Relaxed surfaces of Zn2I5Cl (P21/m)

Miller indices refer to the conventional cell with roughly a = 4.2 Å, b = 23.4 Å, c = 6.3 Å, beta = 93.0°. A slab's termination, or an adsorbate's site, needn't be the most stable one. Unless it was free, the lattice is the bulk crystal's, which may come from another functional.

A (001) slab (4 Cl, 20 I and 8 Zn atoms), relaxed in r2SCAN with the first 14 atoms held:
32
Lattice="4.2021 0 0 0 23.571 0 0 0 24.8341" pbc="T T F"
Zn 3.829 3.963 9.734
Zn 3.829 7.822 9.734
I 2.859 15.623 10.365
I 2.859 19.734 10.365
Cl 3.838 5.893 10.997
I 3.777 1.93 11.381
I 3.777 9.856 11.381
I 1.002 13.715 13.453
I 1.002 21.641 13.453
Cl 0.942 17.678 13.837
I 1.921 3.837 14.469
I 1.921 7.948 14.469
Zn 0.951 15.749 15.1
Zn 0.951 19.608 15.1
I 0.783 13.736 7.142
I 0.783 21.621 7.142
Cl 0.755 17.678 7.533
I 1.728 3.817 8.157
I 1.728 7.968 8.157
Zn 0.759 15.754 8.793
Zn 0.759 19.602 8.793
I 0.181 -0.001 9.266
I 0.181 11.787 9.266
I 0.396 0.001 15.568
I 0.396 11.784 15.568
Zn 4.02 3.969 16.041
Zn 4.02 7.817 16.041
I 3.052 15.603 16.677
I 3.052 19.754 16.677
Cl 4.024 5.893 17.301
I 3.996 1.95 17.692
I 3.996 9.835 17.692

A (011) slab (8 Cl, 40 I and 16 Zn atoms), relaxed in r2SCAN with the first 18 atoms held:
64
Lattice="8.4041 0 0 0.1924 24.4018 0 0 0 26.6245" pbc="T T F"
I 3.97 5.679 11.812
I 8.172 5.679 11.812
Zn 1.143 19.99 11.829
Zn 5.345 19.99 11.829
I 3.244 24.247 12.323
I 7.446 24.247 12.323
I 2.113 12.292 13.238
I 6.315 12.292 13.238
I 0.577 16.284 13.312
I 4.779 16.284 13.312
I 3.244 20.277 13.386
I 7.446 20.277 13.386
I 2.113 8.321 14.302
I 6.315 8.321 14.302
I 1.194 2.488 14.812
I 5.396 2.488 14.812
Zn 4.214 12.578 14.795
Zn 8.416 12.578 14.795
I 1.792 10.786 7.153
I 6.029 10.777 7.168
I 4.106 14.682 7.714
I 1.884 6.695 8.193
I 6.1 6.692 8.197
Zn 3.906 10.817 8.632
I 0.979 0.836 8.721
I 5.181 0.835 8.722
Zn 8.118 11.183 8.824
Zn 3.991 7.188 9.674
Zn 8.196 7.264 9.695
I 8.09 13.498 9.77
I 3.83 13.267 9.974
Cl 1.158 21.526 10.112
Cl 5.323 21.527 10.124
I 0.377 3.275 10.272
I 4.58 3.265 10.272
Cl 3.949 9.39 10.415
Cl 8.166 9.442 10.395
I 1.181 17.598 10.767
I 5.384 17.611 10.762
Zn 1.143 23.713 10.833
Zn 5.345 23.718 10.841
Zn 4.214 8.856 15.791
Zn 8.415 8.85 15.784
I 4.176 14.971 15.858
I 8.376 14.957 15.862
Cl 5.594 23.127 16.23
Cl 1.407 23.179 16.209
I 0.584 4.902 16.352
I 4.787 4.892 16.353
Cl 4.199 11.043 16.513
Cl 8.438 11.041 16.501
I 1.526 19.302 16.651
Zn 5.373 0.903 16.929
I 5.671 19.071 16.854
Zn 1.173 0.979 16.95
Zn 5.643 21.385 17.801
I 4.186 7.331 17.904
I 8.387 7.332 17.903
Zn 1.451 21.752 17.992
I 3.28 1.472 18.432
I 7.469 1.474 18.428
I 1.251 17.887 18.91
I 3.565 21.782 19.472
I 7.732 21.791 19.457
